Relaxed structures from a DFT study of the Al vacancy at the threading screw (c-type) dislocation in AlN (P63mc)

They can include metastable forms and reference structures, such as a clean host or a free molecule. Learned potentials proposed many of the starting structures, and made any amorphous part.

The defect in the dipole's cell (Al335N336, charge -3), relaxed in r2SCAN:
671
Lattice="17.0646 -18.8737 2.4891 20.2065 18.8737 -2.4891 0 0 9.9566" pbc="T T T"
N 26.644 11.682 -1.412
N 17.377 11.668 -1.324
N 15.843 14.318 -1.313
N 20.459 11.689 -1.199
N 23.553 11.691 -1.229
N 18.909 14.397 -1.096
Al 14.223 9.885 -1.017
N 22.006 14.396 -1.044
Al 26.678 9.881 -0.867
Al 15.797 7.222 -0.818
Al 17.349 9.879 -0.759
Al 15.793 12.532 -0.819
N 20.448 17.097 -0.793
Al 25.123 7.191 -0.738
Al 23.564 9.887 -0.683
Al 25.123 12.576 -0.669
Al 17.347 4.505 -0.551
Al 18.9 7.189 -0.64
Al 22.011 7.189 -0.613
Al 20.454 9.885 -0.646
Al 18.897 12.58 -0.617
Al 22.009 12.581 -0.567
Al 20.456 4.496 -0.46
Al 23.577 4.494 -0.512
Al 17.335 15.267 -0.513
Al 20.451 15.273 -0.385
Al 18.905 1.807 -0.228
Al 22.021 1.805 -0.216
N 4.915 4.5 -0.114
N 31.175 1.856 -0.001
Al 23.529 -0.882 0.119
Al 1.798 0.886 0.089
Al 4.896 0.884 0.092
Al 35.953 0.883 0.137
N 7.979 4.617 0.095
Al 14.114 -0.924 0.204
N 9.334 2.077 0.176
N 32.827 4.517 0.215
Al 26.572 -0.928 0.312
Al 7.94 0.93 0.255
Al 32.756 0.927 0.267
N 9.597 7.209 0.401
Al 15.772 -3.583 0.489
Al 25.074 -3.6 0.53
Al 6.445 3.605 0.481
N 11.157 9.893 0.545
N 11.063 -4.499 0.601
N 11.156 4.509 0.59
N 29.788 -4.505 0.676
Al 29.694 -1.499 0.742
Al 11.062 1.506 0.675
N 29.71 4.506 0.689
Al 12.67 -3.53 0.825
Al 7.96 6.361 0.807
N 12.708 7.207 0.763
Al 26.591 -6.347 0.894
Al 31.317 3.536 0.905
Al 9.439 3.779 0.886
N 28.19 7.194 0.887
N 14.258 9.899 0.884
Al 28.07 -3.771 0.958
N 12.871 1.973 1.04
N 26.634 9.877 1.032
N 7.978 -4.488 1.059
N 31.503 -1.968 1.108
N 26.624 4.491 1.133
N 14.28 4.56 1.1
N 15.816 7.213 1.082
N 17.361 9.898 1.14
N 15.804 12.598 1.076
Al 11.144 -6.287 1.179
N 9.562 -1.738 1.226
Al 11.104 6.311 1.169
N 25.085 7.189 1.159
N 23.542 9.894 1.217
N 25.09 12.591 1.233
Al 9.584 -8.988 1.323
Al 29.732 -6.302 1.275
N 28.201 1.743 1.293
N 17.346 4.478 1.349
Al 29.793 6.289 1.288
N 18.902 7.184 1.26
N 21.996 7.185 1.288
Al 12.662 9 1.322
N 20.451 9.893 1.254
N 18.904 12.602 1.282
N 21.997 12.597 1.332
N 4.902 -4.481 1.351
N 20.445 4.477 1.442
N 23.546 4.481 1.391
N 17.346 15.304 1.378
Al 9.572 -3.62 1.513
N 6.431 -1.783 1.53
Al 28.232 8.985 1.472
Al 14.214 11.688 1.479
N 20.446 15.294 1.513
Al 8.025 -6.301 1.555
Al 31.326 -3.683 1.637
N 34.399 -1.755 1.635
N 15.769 1.757 1.582
N 25.073 1.783 1.577
Al 28.216 3.624 1.589
Al 12.696 3.69 1.561
Al 14.229 6.348 1.58
Al 26.67 6.302 1.646
Al 15.781 9.007 1.627
N 3.349 -1.78 1.672
N 18.882 1.775 1.673
N 21.99 1.777 1.685
Al 25.111 8.984 1.726
Al 26.659 11.651 1.671
Al 15.757 14.388 1.74
Al 17.331 6.297 1.819
Al 18.892 8.988 1.807
Al 22.002 8.988 1.842
Al 17.335 11.688 1.754
Al 23.557 11.682 1.849
Al 6.473 -3.613 1.919
Al 15.769 3.609 1.918
Al 20.445 6.292 1.92
Al 23.558 6.295 1.87
Al 20.445 11.685 1.877
N 17.303 -0.921 1.99
N 20.429 -0.916 1.982
N 23.54 -0.919 2.024
N 1.793 0.909 1.989
N 4.902 0.917 1.997
N 35.938 0.918 2.032
Al 25.114 3.613 1.972
Al 18.879 14.381 1.98
Al 22 14.376 2.033
Al 3.36 -3.604 2.08
N 14.087 -0.963 2.121
N 7.951 0.931 2.117
Al 18.884 3.6 2.08
Al 21.998 3.601 2.097
Al 7.89 -0.894 2.222
N 26.582 -0.931 2.174
Al 10.68 -0.719 2.199
Al 14.132 0.951 2.189
N 32.727 0.966 2.184
N 18.863 -14.392 2.321
N 18.873 -3.606 2.251
N 21.998 -3.597 2.271
Al 4.895 -0.916 2.339
Al 32.765 -0.95 2.252
Al 29.32 0.725 2.267
Al 17.316 0.908 2.338
Al 26.527 0.895 2.28
Al 20.434 17.067 2.278
N 15.736 -14.382 2.419
N 20.42 -11.7 2.449
N 18.872 -8.982 2.432
N 17.29 -6.282 2.45
N 20.456 -6.277 2.399
N 15.744 -3.603 2.381
N 25.109 -3.61 2.434
Al 1.797 -0.913 2.378
Al 35.951 -0.912 2.377
Al 20.432 0.907 2.373
Al 23.531 0.914 2.367
N 10.976 1.001 2.435
N 6.482 3.6 2.385
N 17.314 -11.706 2.481
N 22.001 -8.954 2.509
N 23.56 -6.289 2.527
N 29.607 -0.994 2.501
N 23.519 -11.641 2.599
N 15.747 -8.976 2.589
N 14.201 -11.668 2.689
N 25.103 -8.992 2.729
N 14.195 -6.326 2.68
N 12.63 -3.672 2.73
Al 15.741 -1.769 2.727
Al 18.871 -1.792 2.664
Al 21.981 -1.784 2.684
Al 3.349 1.779 2.672
N 9.553 3.696 2.744
N 8.029 6.325 2.705
N 26.653 -6.319 2.793
N 28.181 -3.691 2.816
Al 25.065 -1.783 2.819
Al 6.437 1.779 2.775
Al 34.381 1.762 2.782
N 31.281 3.682 2.81
Al 17.315 -15.286 2.871
Al 20.416 -15.286 2.851
N 12.639 -8.987 2.88
Al 20.43 -4.495 2.915
N 9.624 8.99 2.884
Al 14.213 -15.286 3.044
Al 18.873 -12.578 3.022
N 11.075 -11.674 2.996
Al 17.328 -4.497 2.968
Al 23.527 -4.485 2.998
Al 9.491 1.852 3.046
Al 4.906 4.474 2.964
Al 15.793 -12.573 3.145
Al 21.946 -12.565 3.089
Al 20.404 -9.865 3.122
Al 18.881 -7.199 3.075
Al 21.963 -7.178 3.085
N 11.079 -6.298 3.079
Al 28.124 -1.847 3.11
N 11.159 6.283 3.069
Al 17.356 -9.873 3.168
Al 23.478 -9.856 3.234
N 9.532 -8.987 3.22
Al 15.804 -7.205 3.179
N 29.78 -6.278 3.175
Al 14.248 -4.539 3.171
Al 7.967 4.53 3.225
N 29.735 6.305 3.189
N 12.716 8.976 3.222
Al 14.268 -9.873 3.337
Al 25.058 -7.198 3.276
Al 26.597 -4.52 3.297
Al 12.727 -1.957 3.322
Al 32.898 4.544 3.25
Al 12.688 -12.568 3.381
N 9.422 -3.724 3.382
Al 31.372 1.962 3.392
N 28.186 8.993 3.372
N 14.266 11.677 3.377
Al 26.616 -9.871 3.475
Al 12.692 -7.201 3.473
N 7.955 -6.33 3.456
N 31.294 -3.526 3.534
N 12.667 3.534 3.458
N 28.074 3.731 3.459
N 14.249 6.279 3.474
N 26.61 6.336 3.547
Al 9.552 7.2 3.47
N 15.81 8.98 3.525
Al 11.14 -9.888 3.625
Al 28.176 -7.187 3.587
N 25.08 8.997 3.626
Al 11.121 9.891 3.627
N 17.366 11.68 3.649
N 26.634 11.671 3.572
N 15.832 14.384 3.623
Al 11.107 -4.514 3.667
Al 11.065 4.504 3.687
N 17.349 6.274 3.718
N 18.906 8.978 3.706
N 21.997 8.985 3.743
N 23.548 11.697 3.75
Al 9.576 -7.207 3.839
Al 29.694 -4.495 3.772
N 6.426 -3.583 3.829
N 10.958 -1.366 3.802
N 15.786 3.572 3.809
Al 29.754 4.518 3.755
N 20.446 6.278 3.819
N 23.537 6.283 3.772
N 20.456 11.689 3.779
N 29.607 1.372 3.87
N 25.077 3.587 3.882
Al 12.655 7.194 3.853
N 18.908 14.393 3.883
N 22.008 14.399 3.934
N 3.337 -3.581 3.98
N 18.888 3.581 3.978
N 21.986 3.58 3.996
Al 28.225 7.208 3.956
Al 14.222 9.885 3.963
N 7.901 -0.877 4.07
N 14.121 0.885 4.102
N 26.551 0.879 4.128
Al 26.667 9.878 4.116
Al 15.786 12.573 4.136
Al 7.972 -4.596 4.176
Al 9.289 -2.056 4.206
N 4.878 -0.889 4.238
N 32.751 -0.876 4.167
N 17.31 0.889 4.23
Al 14.193 4.491 4.154
Al 26.617 4.597 4.249
Al 15.772 7.192 4.159
Al 25.096 7.22 4.243
Al 17.337 9.881 4.215
N 20.465 17.097 4.179
Al 31.081 -1.765 4.333
N 1.786 -0.892 4.277
N 35.938 -0.887 4.27
N 20.431 0.891 4.271
N 23.527 0.891 4.266
Al 12.454 1.773 4.261
Al 27.934 2.059 4.272
Al 18.885 7.187 4.335
Al 20.446 9.886 4.331
Al 23.554 9.896 4.296
Al 25.121 12.581 4.31
Al 4.902 -4.505 4.43
Al 17.314 4.494 4.423
Al 21.996 7.194 4.366
Al 18.895 12.577 4.36
Al 22.006 12.584 4.411
Al 20.435 4.497 4.518
Al 23.544 4.504 4.469
Al 17.343 15.262 4.464
N 15.794 -1.798 4.621
N 18.898 -1.796 4.561
N 22.029 -1.785 4.584
N 3.378 1.792 4.574
Al 15.708 1.804 4.6
Al 20.456 15.273 4.59
Al 6.432 -1.812 4.668
N 25.166 -1.799 4.723
Al 34.339 -1.802 4.655
N 6.521 1.795 4.678
Al 18.865 1.805 4.743
Al 25.074 1.814 4.713
N 34.438 1.812 4.679
N 17.307 -15.282 4.77
N 20.425 -15.283 4.751
N 20.482 -4.448 4.805
Al 3.343 -1.81 4.756
Al 21.981 1.807 4.768
N 14.177 -15.278 4.937
N 18.874 -12.601 4.917
N 17.117 -10.011 4.949
N 20.645 -9.998 4.903
N 18.887 -6.968 4.862
N 17.3 -4.459 4.857
N 23.589 -4.486 4.902
N 9.705 1.854 4.905
N 4.943 4.475 4.869
N 15.733 -12.629 5.033
N 22.008 -12.622 4.978
N 22.021 -7.173 4.981
N 28.352 -1.851 4.971
N 23.598 -9.864 5.123
N 15.767 -7.214 5.073
N 14.25 -4.601 5.066
Al 17.351 -0.889 5.061
Al 20.45 -0.892 5.059
Al 23.572 -0.875 5.109
Al 1.817 0.884 5.067
Al 4.933 0.88 5.08
Al 35.99 0.884 5.104
N 8.06 4.51 5.117
N 32.906 4.615 5.149
Al 17.307 -17.094 5.177
N 14.156 -9.865 5.226
N 25.13 -7.191 5.173
N 26.702 -4.509 5.189
N 12.905 -2.063 5.157
Al 14.302 -0.921 5.232
Al 26.769 -0.921 5.239
Al 8.13 0.922 5.183
N 31.551 2.077 5.226
N 12.644 -12.537 5.269
Al 18.893 -3.609 5.321
Al 32.946 0.929 5.296
Al 18.871 -14.385 5.399
N 12.634 -7.194 5.375
Al 22.008 -3.573 5.354
N 9.612 7.195 5.37
Al 15.766 -14.408 5.5
Al 20.422 -11.649 5.53
N 11.072 -9.883 5.525
N 28.244 -7.198 5.486
Al 17.373 -6.317 5.532
Al 20.41 -6.302 5.486
Al 15.786 -3.592 5.451
Al 25.107 -3.58 5.527
Al 6.474 3.58 5.476
N 11.163 9.883 5.526
Al 17.33 -11.664 5.564
Al 21.94 -8.991 5.602
Al 23.531 -6.284 5.609
N 11.081 -4.495 5.568
N 11.179 4.503 5.581
Al 14.256 -11.658 5.748
Al 23.49 -11.656 5.673
Al 15.832 -9.015 5.682
N 9.532 -7.196 5.74
N 29.813 -4.503 5.667
Al 11.18 -1.496 5.654
Al 29.826 1.506 5.723
N 29.732 4.508 5.656
N 12.706 7.191 5.75
Al 25.085 -8.981 5.811
Al 14.279 -6.351 5.772
Al 9.574 3.533 5.804
Al 8.004 6.301 5.774
Al 26.638 -6.291 5.866
Al 12.8 -3.769 5.862
Al 28.209 -3.526 5.881
Al 31.451 3.777 5.941
N 28.188 7.211 5.858
N 14.263 9.88 5.861
Al 12.677 -8.988 5.961
N 9.371 -1.962 6.019
N 14.267 4.49 6.037
N 26.643 9.901 6.015
N 15.845 12.538 6.037
Al 11.137 -11.672 6.081
Al 11.137 -6.3 6.144
N 7.964 -4.551 6.08
N 28.017 1.97 6.086
N 15.811 7.188 6.055
N 25.081 7.213 6.143
N 17.37 9.872 6.114
N 12.681 1.745 6.203
N 26.613 4.56 6.154
Al 11.104 6.288 6.159
N 18.905 7.177 6.237
N 20.455 9.889 6.233
N 23.544 9.903 6.197
N 25.104 12.604 6.209
Al 9.578 -8.989 6.299
Al 29.733 -6.284 6.266
N 4.9 -4.473 6.33
N 31.319 -1.739 6.275
N 17.347 4.48 6.327
Al 29.789 6.31 6.254
N 21.998 7.185 6.267
Al 12.667 8.987 6.3
N 18.917 12.59 6.262
N 22.007 12.599 6.311
N 20.45 4.475 6.42
N 23.548 4.477 6.37
Al 14.232 11.667 6.446
N 17.38 15.289 6.374
Al 9.549 -3.682 6.539
N 15.818 1.784 6.505
Al 12.675 3.623 6.491
Al 14.224 6.301 6.533
Al 28.236 9 6.452
N 20.469 15.294 6.489
Al 8.017 -6.341 6.558
Al 31.307 -3.619 6.569
N 6.478 -1.751 6.564
N 34.449 -1.782 6.559
N 18.9 1.777 6.645
N 25.122 1.756 6.61
Al 28.195 3.687 6.615
Al 26.666 6.347 6.648
Al 15.783 8.986 6.6
Al 26.683 11.687 6.649
N 3.365 -1.774 6.657
N 22.009 1.774 6.67
Al 25.114 9.005 6.709
Al 17.359 11.651 6.731
Al 15.841 14.278 6.739
Al 17.334 6.295 6.797
Al 23.562 6.296 6.848
Al 18.9 8.977 6.785
Al 22.008 8.989 6.821
Al 23.569 11.69 6.827
Al 6.479 -3.606 6.899
Al 15.776 3.612 6.895
Al 20.45 6.289 6.898
Al 20.458 11.68 6.857
N 17.345 -0.922 6.969
N 20.458 -0.917 6.961
N 23.586 -0.921 7.005
N 1.819 0.915 6.969
N 4.944 0.923 6.976
N 35.983 0.922 7.009
Al 25.122 3.609 6.952
Al 18.912 14.369 6.961
Al 22.019 14.377 7.011
N 17.324 -17.078 7.077
Al 3.364 -3.6 7.062
N 14.295 -0.928 7.096
N 8.156 0.972 7.103
Al 18.89 3.6 7.055
Al 22.005 3.599 7.078
N 18.889 -3.605 7.227
N 26.793 -0.97 7.158
Al 8.115 -0.947 7.172
Al 11.574 0.722 7.183
Al 14.364 0.894 7.203
Al 26.754 0.95 7.227
N 32.938 0.933 7.159
N 18.88 -14.395 7.301
N 22.018 -3.598 7.255
Al 4.932 -0.91 7.321
Al 32.997 -0.892 7.263
Al 30.21 -0.714 7.252
Al 17.355 0.909 7.311
Al 20.452 0.906 7.35
Al 20.474 17.065 7.263
N 15.761 -14.388 7.401
N 20.444 -11.707 7.444
N 17.314 -6.29 7.444
N 20.452 -6.286 7.397
N 15.762 -3.606 7.358
N 25.133 -3.611 7.422
N 11.265 -0.993 7.418
Al 1.816 -0.909 7.357
Al 35.99 -0.911 7.351
Al 23.57 0.911 7.351
N 6.499 3.608 7.371
N 17.314 -11.709 7.475
N 22.01 -8.986 7.512
N 23.567 -6.294 7.509
N 29.912 1.003 7.485
N 23.552 -11.683 7.575
N 15.753 -8.988 7.592
Al 18.898 -1.793 7.639
Al 3.375 1.785 7.649
N 14.218 -11.646 7.653
N 25.121 -8.999 7.707
N 14.212 -6.316 7.673
N 12.688 -3.687 7.721
Al 15.811 -1.786 7.749
Al 22.008 -1.784 7.661
Al 6.504 1.769 7.712
N 9.61 3.682 7.71
N 8.039 6.336 7.667
Al 20.432 -15.292 7.829
N 18.875 -9.002 7.771
N 26.67 -6.335 7.756
N 28.242 -3.679 7.785
Al 25.137 -1.768 7.756
Al 34.455 1.787 7.805
N 31.34 3.697 7.8
Al 17.334 -15.289 7.85
N 12.631 -8.975 7.86
Al 17.341 -4.498 7.919
Al 20.441 -4.494 7.871
Al 4.914 4.485 7.945
Al 14.235 -15.275 8.006
Al 18.882 -12.58 7.986
Al 21.971 -12.591 8.042
N 11.087 -11.661 7.985
Al 20.408 -9.881 8.04
Al 18.886 -7.225 7.992
Al 21.969 -7.193 8.047
N 11.083 -6.272 8.045
Al 23.541 -4.485 7.979
Al 12.752 -1.848 8.024
Al 15.792 -12.582 8.093
Al 17.354 -9.888 8.081
Al 31.397 1.855 8.095
N 11.162 6.304 8.06
Al 23.513 -9.884 8.178
N 9.533 -8.967 8.2
Al 15.815 -7.207 8.15
Al 25.069 -7.204 8.245
N 29.786 -6.304 8.166
Al 14.275 -4.525 8.198
Al 26.627 -4.537 8.227
Al 7.996 4.543 8.156
N 29.74 6.284 8.154
N 12.713 8.986 8.199
Al 14.253 -9.864 8.286
Al 9.518 1.962 8.299
Al 32.924 4.529 8.281
N 14.268 11.672 8.347
Al 12.724 -12.518 8.363
Al 12.694 -7.189 8.445
N 31.448 -3.73 8.438
N 9.576 -3.522 8.437
Al 28.152 -1.957 8.365
N 12.821 3.733 8.361
N 14.29 6.334 8.434
N 28.195 8.982 8.351
Al 26.625 -9.887 8.451
N 7.996 -6.271 8.453
N 28.226 3.531 8.512
N 26.652 6.28 8.543
Al 9.553 7.201 8.456
N 15.821 8.996 8.501
Al 11.135 -9.873 8.606
Al 28.18 -7.198 8.571
Al 11.137 4.518 8.647
N 25.096 8.983 8.606
Al 11.112 9.884 8.604
Al 11.179 -4.497 8.664
Al 29.768 -4.514 8.732
N 17.363 6.283 8.699
N 23.553 6.274 8.747
N 18.915 8.975 8.686
N 22.005 8.982 8.721
Al 9.593 -7.186 8.831
N 6.46 -3.566 8.79
N 29.916 -1.37 8.848
N 11.284 1.379 8.78
N 15.82 3.587 8.805
N 25.11 3.571 8.843
Al 29.826 4.503 8.752
N 20.459 6.276 8.798
Al 12.671 7.207 8.819
Al 28.243 7.192 8.947
N 3.36 -3.579 8.96
N 14.342 0.884 9.048
N 18.911 3.581 8.955
N 22.009 3.579 8.977
Al 8.055 -4.486 9.133
N 8.124 -0.872 9.086
N 32.973 -0.879 9.11
N 26.768 0.875 9.141
Al 9.799 -1.765 9.242
N 4.938 -0.885 9.214
N 35.997 -0.887 9.25
N 17.369 0.889 9.211
N 20.462 0.891 9.249
N 23.583 0.887 9.244
Al 12.957 2.063 9.185
Al 26.699 4.491 9.206
Al 14.276 4.598 9.153
Al 31.589 -2.058 9.253
N 1.818 -0.89 9.255
Al 28.435 1.77 9.308
Al 4.935 -4.493 9.405
N 18.869 -1.796 9.542
N 3.35 1.798 9.548
Al 6.542 -1.803 9.583
N 21.992 -1.795 9.559
N 6.441 1.816 9.607
Al 15.817 1.812 9.643
Al 25.18 1.805 9.63
N 20.438 -15.273 9.729
Al 3.384 -1.807 9.727
N 15.721 -1.792 9.651
N 25.081 -1.816 9.651
Al 34.449 -1.811 9.696
N 34.361 1.801 9.707
N 17.32 -15.271 9.751
N 17.299 -4.474 9.824
N 20.439 -4.474 9.773
N 14.205 -15.262 9.91
N 18.876 -12.586 9.887
N 22.002 -12.592 9.943
N 21.996 -7.183 9.945
N 18.873 -7.13 9.932
N 23.552 -4.5 9.878
N 12.53 -1.845 9.885
N 15.75 -12.584 9.995
N 17.27 -9.912 10.01
N 20.482 -9.912 9.973
N 15.752 -7.188 10.045
Al 20.428 -0.889 10.038
N 23.556 -9.885 10.076
N 25.093 -7.227 10.144
N 26.615 -4.613 10.123
N 14.179 -4.505 10.089
Al 17.314 -0.885 10.052
Al 17.332 -17.087 10.16
N 14.188 -9.874 10.185
N 27.969 -2.073 10.199
N 12.662 -12.548 10.264
N 12.63 -7.191 10.343
Al 18.875 -3.59 10.307
Al 21.977 -3.582 10.33
Al 18.88 -14.38 10.379
N 26.671 -9.887 10.352
Al 18.879 -8.982 10.438
Al 15.782 -14.381 10.474
Al 20.428 -11.682 10.525
N 11.084 -9.884 10.502
N 28.225 -7.206 10.473
Al 17.334 -6.279 10.527
Al 20.423 -6.277 10.474
Al 17.33 -11.682 10.557
Al 21.968 -8.98 10.59
Al 23.513 -6.293 10.584
Al 14.256 -11.661 10.748
Al 23.501 -11.665 10.655
Al 15.793 -8.985 10.673
N 9.539 -7.191 10.727
Al 14.242 -6.299 10.747
Al 25.056 -9.003 10.789
Al 12.692 -8.985 10.94
Al 11.139 -11.677 11.056
N 17.295 -17.077 12.06
